Relaxed surfaces of Nb4CoSi (P4/mcc)

Miller indices refer to the conventional cell with roughly a = 6.1 Å, c = 5.0 Å. A slab's termination, or an adsorbate's site, needn't be the most stable one. Unless it was free, the lattice is the bulk crystal's, which may come from another functional.

A (001) slab (6 Co, 24 Nb and 6 Si atoms), relaxed in PBEsol with the first 12 atoms held:
36
Lattice="6.1404 0 0 0 6.1404 0 0 0 28.4358" pbc="T T F"
Co 0 0 12.356
Si 3.07 3.07 12.356
Nb 4.095 0.932 13.597
Nb 0.932 2.046 13.597
Nb 5.209 4.095 13.597
Nb 2.046 5.209 13.597
Co 0 0 14.839
Si 3.07 3.07 14.839
Nb 2.046 0.932 16.08
Nb 5.209 2.046 16.08
Nb 0.932 4.095 16.08
Nb 4.095 5.209 16.08
Co 0 0 7.485
Si 3.07 3.07 7.482
Nb 4.146 0.946 8.66
Nb 0.946 1.995 8.66
Nb 5.194 4.146 8.66
Nb 1.995 5.194 8.66
Co 0 0 9.905
Si 3.07 3.07 9.855
Nb 2.056 0.951 11.115
Nb 5.189 2.056 11.115
Nb 0.951 4.084 11.115
Nb 4.084 5.189 11.115
Co 0 0 17.348
Si 3.07 3.07 17.311
Nb 4.098 0.988 18.55
Nb 0.988 2.042 18.55
Nb 5.152 4.098 18.55
Nb 2.042 5.152 18.55
Co 0 0 19.898
Si 3.07 3.07 19.882
Nb 2.082 0.888 20.884
Nb 5.252 2.082 20.884
Nb 0.888 4.059 20.884
Nb 4.059 5.252 20.884

A (332) slab (18 Co, 72 Nb and 18 Si atoms), relaxed in PBEsol:
108
Lattice="8.6838 0 0 0 17.2435 0 0 0 24.8962" pbc="T T F"
Si 4.363 5.305 7.398
Si 8.662 13.927 7.398
Co 8.625 5.29 7.522
Co 4.401 13.912 7.522
Nb 5.262 1.088 7.648
Nb 7.727 1.159 7.612
Nb 6.605 6.826 7.559
Nb 7.764 9.71 7.648
Nb 5.298 9.78 7.612
Nb 6.421 15.448 7.559
Nb 6.552 3.929 7.665
Nb 6.473 12.551 7.665
Co 0.051 7.533 8.604
Si 4.26 7.495 8.553
Si 0.082 16.117 8.553
Co 4.291 16.155 8.604
Nb 2.246 0.463 8.65
Nb 2.1 6.019 8.729
Nb 2.096 9.085 8.65
Nb 2.242 14.641 8.729
Nb 0.724 3.214 8.751
Nb 3.617 3.2 8.756
Nb 0.725 11.821 8.756
Nb 3.618 11.835 8.751
Co 4.347 1.011 9.933
Nb 6.469 2.52 9.948
Nb 7.935 5.375 9.889
Co 8.678 9.633 9.933
Nb 6.557 11.142 9.948
Nb 5.091 13.996 9.889
Si 0.009 0.996 9.992
Nb 5.121 5.372 9.991
Nb 6.508 8.109 10.002
Si 4.333 9.618 9.992
Nb 7.905 13.994 9.991
Nb 6.518 16.731 10.002
Nb 2.219 4.633 11.11
Nb 0.757 7.533 11.113
Nb 2.123 13.254 11.11
Nb 3.585 16.154 11.113
Nb 2.232 1.706 11.246
Co 4.331 3.187 11.178
Nb 3.537 7.438 11.226
Nb 2.11 10.328 11.246
Co 0.011 11.809 11.178
Nb 0.805 16.06 11.226
Si 8.681 3.159 11.252
Si 4.344 11.781 11.252
Nb 5.141 1.071 12.374
Si 0.013 5.321 12.448
Co 4.29 5.321 12.448
Nb 6.437 6.753 12.399
Nb 7.885 9.693 12.374
Co 0.051 13.943 12.448
Si 4.329 13.943 12.448
Nb 6.589 15.375 12.399
Nb 7.885 0.949 12.522
Nb 6.437 3.889 12.498
Nb 5.141 9.571 12.522
Nb 6.589 12.511 12.498
Nb 2.11 0.314 13.65
Si 8.681 7.483 13.644
Nb 2.232 8.936 13.65
Si 4.344 16.105 13.644
Nb 3.537 3.204 13.67
Co 4.331 7.455 13.718
Nb 0.805 11.826 13.67
Co 0.011 16.077 13.718
Nb 0.757 3.11 13.783
Nb 2.219 6.009 13.786
Nb 3.585 11.731 13.783
Nb 2.123 14.631 13.786
Si 4.333 1.024 14.904
Nb 6.508 2.533 14.894
Nb 5.121 5.27 14.905
Nb 6.469 8.122 14.949
Si 0.009 9.646 14.904
Nb 6.518 11.155 14.894
Nb 7.905 13.892 14.905
Nb 6.557 16.744 14.949
Co 8.678 1.009 14.963
Nb 7.935 5.268 15.007
Co 4.347 9.631 14.963
Nb 5.091 13.889 15.007
Nb 0.724 7.428 16.145
Nb 3.617 7.443 16.14
Nb 0.725 16.064 16.14
Nb 3.618 16.05 16.145
Nb 2.096 1.557 16.246
Nb 2.1 4.623 16.168
Nb 2.246 10.179 16.246
Nb 2.242 13.245 16.168
Co 0.051 3.109 16.292
Si 4.26 3.147 16.343
Co 4.291 11.731 16.292
Si 0.082 11.769 16.343
Nb 7.764 0.932 17.248
Nb 6.552 6.713 17.232
Nb 5.262 9.554 17.248
Nb 6.473 15.334 17.232
Nb 5.298 0.862 17.284
Nb 6.605 3.816 17.338
Nb 7.727 9.484 17.284
Nb 6.421 12.438 17.338
Co 8.625 5.352 17.375
Co 4.401 13.974 17.375
Si 4.363 5.337 17.498
Si 8.662 13.959 17.498

A (111) slab (8 Co, 32 Nb and 8 Si atoms), relaxed in PBEsol with the first 18 atoms held:
48
Lattice="7.897 0 0 3.1225 7.2535 0 0 0 27.311" pbc="T T F"
Nb 4.804 2.219 11.651
Nb 9.52 7.209 11.749
Nb 6.365 6.867 12.293
Co 0.871 0.574 12.517
Si 6.381 4.2 12.517
Nb 3.938 5.269 12.741
Nb 2.377 2.507 13.285
Nb 8.824 4.866 13.384
Nb 7.263 2.103 13.927
Si 4.82 3.173 14.152
Co 10.33 6.799 14.152
Nb 4.836 0.506 14.376
Nb 1.681 0.164 14.919
Nb 6.397 5.154 15.018
Nb 3.243 4.812 15.562
Si 3.259 2.145 15.786
Co 8.768 5.772 15.786
Nb 8.712 3.214 16.01
Si 0.08 0.082 7.586
Co 5.663 3.686 7.697
Nb 5.46 6.075 7.68
Nb 3.236 4.651 7.965
Nb 1.684 1.967 8.538
Nb 7.949 4.185 8.543
Nb 6.393 1.678 9.009
Si 9.452 6.309 9.104
Co 4.015 2.586 9.172
Nb 3.887 0.029 9.484
Nb 5.54 4.506 10.046
Nb 3.99 6.877 10.122
Nb 2.5 4.231 10.632
Co 2.425 1.605 10.853
Si 7.957 5.249 10.91
Nb 7.969 2.573 11.114
Nb 7.143 0.449 16.581
Nb 5.689 2.844 16.652
Nb 4.119 0.068 17.134
Si 1.647 1.086 17.386
Co 7.199 4.769 17.431
Nb 4.73 5.693 17.789
Nb 3.285 3.019 18.232
Nb 9.606 5.468 18.184
Nb 8.074 2.815 18.743
Co 5.683 3.643 19.009
Nb 5.608 1.143 19.12
Si 0.131 0.135 19.201
Nb 7.044 5.783 19.613
Nb 2.729 0.718 19.665

A (221) slab (12 Co, 48 Nb and 12 Si atoms), relaxed in PBEsol:
72
Lattice="8.6838 0 0 4.3419 10.8391 0 0 0 26.5949" pbc="T T F"
Si 8.715 6.103 7.777
Nb 6.444 7.391 7.799
Co 4.304 6.153 7.929
Nb 6.251 10.15 7.983
Nb 6.482 4.788 8.17
Nb 7.818 2.036 8.507
Nb 5.274 2.063 8.476
Si 8.67 8.486 8.647
Co 4.336 8.497 8.749
Nb 11.003 9.958 8.728
Nb 10.898 7.033 9.053
Nb 3.645 4.239 9.384
Nb 9.406 4.213 9.378
Nb 2.159 1.562 9.61
Co 4.437 10.812 9.576
Si 8.602 10.766 9.662
Nb 6.54 9.193 10.247
Nb 5.081 6.491 10.287
Nb 7.928 6.487 10.354
Nb 6.557 3.686 10.633
Co 8.654 2.184 10.815
Si 4.376 2.183 10.882
Nb 6.544 0.689 11.016
Nb 3.6 8.813 11.22
Nb 9.481 8.775 11.258
Nb 10.798 5.928 11.559
Co 8.693 4.479 11.804
Si 4.343 4.478 11.879
Nb 2.116 3.015 12.012
Nb 0.773 0.24 12.209
Nb 3.562 0.169 12.341
Nb 6.584 8.185 12.621
Si 4.331 6.755 12.82
Co 8.698 6.759 12.799
Nb 6.588 5.334 13.038
Nb 7.887 2.503 13.207
Nb 5.139 2.45 13.388
Nb 10.78 10.459 13.557
Si 4.353 9.038 13.775
Co 8.669 9.033 13.796
Nb 10.783 7.608 13.974
Nb 9.464 4.785 14.254
Nb 3.569 4.714 14.386
Nb 2.225 1.938 14.582
Si 8.683 0.475 14.716
Co 4.332 0.474 14.791
Nb 6.57 9.865 15.036
Nb 7.887 7.017 15.337
Nb 5.084 6.979 15.375
Nb 6.482 4.265 15.578
Si 8.65 2.77 15.713
Co 4.371 2.77 15.78
Nb 6.468 1.267 15.961
Nb 9.439 9.305 16.241
Nb 10.827 6.599 16.348
Nb 12.286 9.302 16.308
Si 8.765 5.026 16.932
Nb 2.183 3.392 16.985
Co 4.247 4.981 17.019
Nb 0.697 0.714 17.211
Nb 3.62 0.74 17.217
Nb 6.47 8.759 17.542
Co 4.348 7.295 17.846
Nb 6.364 5.834 17.867
Si 8.698 7.307 17.948
Nb 5.208 2.918 18.088
Nb 7.752 2.891 18.119
Nb 6.544 0.165 18.425
Nb 2.432 5.643 18.612
Co 4.38 9.639 18.666
Nb 10.924 8.401 18.796
Si 8.653 9.69 18.818
